Relaxed structures: Pm-3n Nb3Ge(100) on Pnma Sr2Sn(100)

2 cells of Nb3Ge(100) on 1 of Sr2Sn(100), with [010] along [010]; the film is strained by +4.2% and −1.8% in the plane and −0.7% along its normal. The learned potential PET-MAD placed the film on the substrate, for up to three pairs of terminations. DFT then relaxed up to 6 Å on each side of the interface, with the rest of the substrate held and the rest of the film rigid, and the same atoms of each slab alone.

The interface (10 Ge, 30 Nb, 12 Sn and 24 Sr atoms), relaxed in r2SCAN+rVV10:
76
Lattice="5.3505 0 0 0 10.0776 0 0 0 50.4" pbc="T T F"
Sr 1.34 8.2 7.123
Sr 1.336 4.123 7.605
Sn 4.017 6.237 8.391
Sn 1.341 1.127 8.841
Sr 4.016 9.497 9.559
Sr 4.018 3.242 10.531
Sr 1.345 6.861 10.985
Sr 1.338 0.743 12.15
Sn 1.338 3.962 12.948
Sn 4.013 9 12.928
Sr 4.013 5.782 13.726
Sr 4.013 1.824 14.856
Sr 1.338 8.253 15.214
Sr 1.338 4.296 16.344
Sn 1.338 1.077 17.142
Sn 4.013 6.116 17.122
Sr 4.013 9.335 17.92
Sr 4.013 3.214 19.05
Sr 1.338 6.863 19.408
Sr 1.338 0.743 20.538
Sn 1.338 3.962 21.336
Sn 4.013 9 21.316
Sr 4.013 5.782 22.114
Sr 4.013 1.824 23.244
Sr 1.338 8.253 23.602
Sr 1.338 4.296 24.732
Sn 1.338 1.077 25.53
Sn 4.013 6.116 25.51
Sr 4.013 9.386 26.476
Sr 4.013 3.118 27.145
Sr 1.337 6.774 27.647
Sn 1.337 3.901 29.193
Sr 1.338 0.434 29.297
Sr 4.012 5.909 30.337
Sr 4.013 2.332 30.586
Sn 4.013 9.118 30.605
Nb 1.338 8.005 31.908
Nb 1.338 3.347 32.049
Nb 0.025 0.237 33.217
Nb 2.654 0.237 33.217
Ge 4.014 7.734 33.298
Ge 4.015 2.775 33.488
Nb 0.014 5.281 33.459
Nb 2.666 5.28 33.46
Nb 1.339 7.843 34.398
Nb 1.34 2.74 34.516
Ge 1.34 0.248 35.804
Nb 4.015 9.088 35.766
Nb 4.015 1.465 35.882
Nb 4.016 4.053 35.878
Ge 1.339 5.296 35.916
Nb 4.015 6.553 35.865
Nb 1.341 2.751 37.142
Nb 1.341 7.844 37.121
Nb 0.005 0.253 38.39
Nb 2.675 0.253 38.39
Ge 4.017 2.772 38.39
Nb 0.005 5.292 38.39
Nb 2.675 5.292 38.39
Ge 4.017 7.811 38.39
Nb 1.339 2.771 39.665
Nb 1.339 7.81 39.665
Ge 1.34 0.253 40.868
Nb 4.015 1.5 40.935
Nb 4.015 4.043 40.933
Ge 1.34 5.291 40.868
Nb 4.015 6.539 40.935
Nb 4.015 9.082 40.933
Nb 1.345 2.775 42.359
Nb 1.345 7.814 42.359
Nb 0.042 0.258 43.325
Nb 2.644 0.252 43.326
Nb 0.042 5.296 43.325
Nb 2.644 5.291 43.326
Ge 4.021 2.779 43.367
Ge 4.021 7.818 43.367

The strained slab of Pm-3n Nb3Ge(100) alone (10 Ge and 30 Nb atoms), relaxed in r2SCAN+rVV10:
40
Lattice="5.3505 0 0 0 10.0776 0 0 0 25.6" pbc="T T F"
Nb 1.337 2.857 7.19
Nb 1.337 7.896 7.19
Ge 4.016 2.859 8.304
Ge 4.016 7.897 8.304
Nb 0.035 0.339 8.453
Nb 2.646 0.34 8.453
Nb 0.035 5.378 8.453
Nb 2.646 5.379 8.453
Nb 1.342 2.858 9.57
Nb 1.342 7.897 9.57
Nb 4.017 1.583 10.886
Nb 4.015 4.133 10.887
Nb 4.017 6.621 10.886
Nb 4.015 9.172 10.887
Ge 1.34 0.338 10.956
Ge 1.34 5.377 10.956
Nb 1.341 2.857 12.205
Nb 1.341 7.896 12.205
Nb 0.006 0.338 13.452
Nb 2.676 0.339 13.451
Ge 4.018 2.857 13.451
Nb 0.006 5.377 13.452
Nb 2.676 5.377 13.451
Ge 4.018 7.896 13.451
Nb 1.34 2.856 14.727
Nb 1.34 7.895 14.727
Ge 1.341 0.338 15.93
Ge 1.341 5.376 15.93
Nb 4.016 1.586 15.997
Nb 4.016 4.128 15.994
Nb 4.016 6.624 15.997
Nb 4.016 9.167 15.994
Nb 1.346 2.86 17.421
Nb 1.346 7.899 17.421
Nb 0.043 0.343 18.387
Nb 2.645 0.337 18.388
Ge 4.022 2.865 18.428
Nb 0.043 5.381 18.387
Nb 2.645 5.376 18.388
Ge 4.022 7.903 18.428

The interface (10 Ge, 30 Nb, 12 Sn and 24 Sr atoms), relaxed in r2SCAN+rVV10:
76
Lattice="5.3505 0 0 0 10.0776 0 0 0 50.4" pbc="T T F"
Sr 1.34 8.2 6.767
Sr 1.336 4.123 7.248
Sn 4.017 6.237 8.035
Sn 1.341 1.127 8.485
Sr 4.016 9.497 9.203
Sr 4.018 3.242 10.175
Sr 1.345 6.861 10.629
Sr 1.338 0.743 11.794
Sn 1.338 3.962 12.591
Sn 4.013 9 12.572
Sr 4.013 5.782 13.369
Sr 4.013 1.824 14.5
Sr 1.338 8.253 14.857
Sr 1.338 4.296 15.988
Sn 1.338 1.077 16.786
Sn 4.013 6.116 16.766
Sr 4.013 9.335 17.564
Sr 4.013 3.214 18.694
Sr 1.338 6.863 19.052
Sr 1.338 0.743 20.182
Sn 1.338 3.962 20.98
Sn 4.013 9 20.96
Sr 4.013 5.782 21.758
Sr 4.013 1.824 22.888
Sr 1.338 8.253 23.246
Sr 1.338 4.296 24.376
Sn 1.338 1.077 25.174
Sn 4.013 6.116 25.154
Sr 3.971 9.287 26.125
Sr 4.033 3.21 26.925
Sr 1.529 6.669 27.53
Sr 1.153 0.598 28.547
Sn 1.664 3.835 29.428
Sn 3.434 8.851 29.53
Sr 4.42 5.859 30.15
Sr 4.246 1.902 30.397
Nb 1.998 7.705 32.275
Nb 1.989 0.181 32.381
Nb 1.783 2.679 32.415
Nb 1.851 5.208 32.383
Ge 4.737 9.012 32.35
Ge 4.505 3.967 32.604
Nb 4.628 1.423 33.519
Nb 4.608 6.504 33.454
Nb 3.296 8.984 34.805
Ge 1.932 1.44 34.894
Nb 0.573 3.97 34.902
Nb 3.251 3.97 34.942
Ge 1.926 6.482 34.855
Nb 0.592 8.989 34.874
Nb 4.599 1.435 36.107
Nb 4.598 6.48 36.088
Nb 1.925 0.163 37.406
Nb 1.92 2.706 37.404
Ge 4.6 3.956 37.405
Nb 1.925 5.202 37.406
Nb 1.92 7.745 37.404
Ge 4.6 8.995 37.405
Nb 4.604 1.435 38.704
Nb 4.604 6.474 38.704
Ge 1.929 1.435 39.89
Ge 1.929 6.474 39.89
Nb 0.594 3.955 39.968
Nb 3.256 3.954 39.966
Nb 0.594 8.994 39.968
Nb 3.256 8.993 39.966
Nb 4.602 1.434 41.302
Nb 4.602 6.473 41.302
Nb 1.921 0.221 42.428
Nb 1.922 2.649 42.439
Nb 1.921 5.259 42.428
Nb 1.922 7.688 42.439
Ge 4.591 3.951 42.498
Ge 4.591 8.989 42.498
Nb 4.587 1.427 43.695
Nb 4.587 6.466 43.695

The strained slab of Pm-3n Nb3Ge(100) alone (10 Ge and 30 Nb atoms), relaxed in r2SCAN+rVV10:
40
Lattice="5.3505 0 0 0 10.0776 0 0 0 25.6" pbc="T T F"
Ge 4.577 3.952 7.125
Ge 4.577 8.991 7.125
Nb 1.9 0.24 7.182
Nb 1.901 2.627 7.186
Nb 1.9 5.279 7.182
Nb 1.901 7.666 7.186
Nb 4.576 1.432 8.124
Nb 4.576 6.471 8.124
Nb 0.545 3.952 9.586
Nb 3.253 3.952 9.584
Nb 0.545 8.991 9.586
Nb 3.253 8.99 9.584
Ge 1.899 1.432 9.657
Ge 1.899 6.471 9.657
Nb 4.575 1.433 10.824
Nb 4.575 6.472 10.824
Nb 1.901 0.16 12.129
Nb 1.896 2.704 12.128
Ge 4.575 3.953 12.128
Nb 1.901 5.199 12.129
Nb 1.896 7.742 12.128
Ge 4.575 8.992 12.128
Nb 4.58 1.432 13.427
Nb 4.58 6.471 13.427
Ge 1.904 1.433 14.614
Ge 1.904 6.471 14.614
Nb 0.569 3.952 14.691
Nb 3.232 3.951 14.689
Nb 0.569 8.991 14.691
Nb 3.232 8.99 14.689
Nb 4.577 1.431 16.025
Nb 4.577 6.47 16.025
Nb 1.896 0.218 17.151
Nb 1.897 2.646 17.163
Ge 4.566 3.948 17.221
Nb 1.896 5.256 17.151
Nb 1.897 7.685 17.163
Ge 4.566 8.986 17.221
Nb 4.562 1.425 18.419
Nb 4.562 6.464 18.419
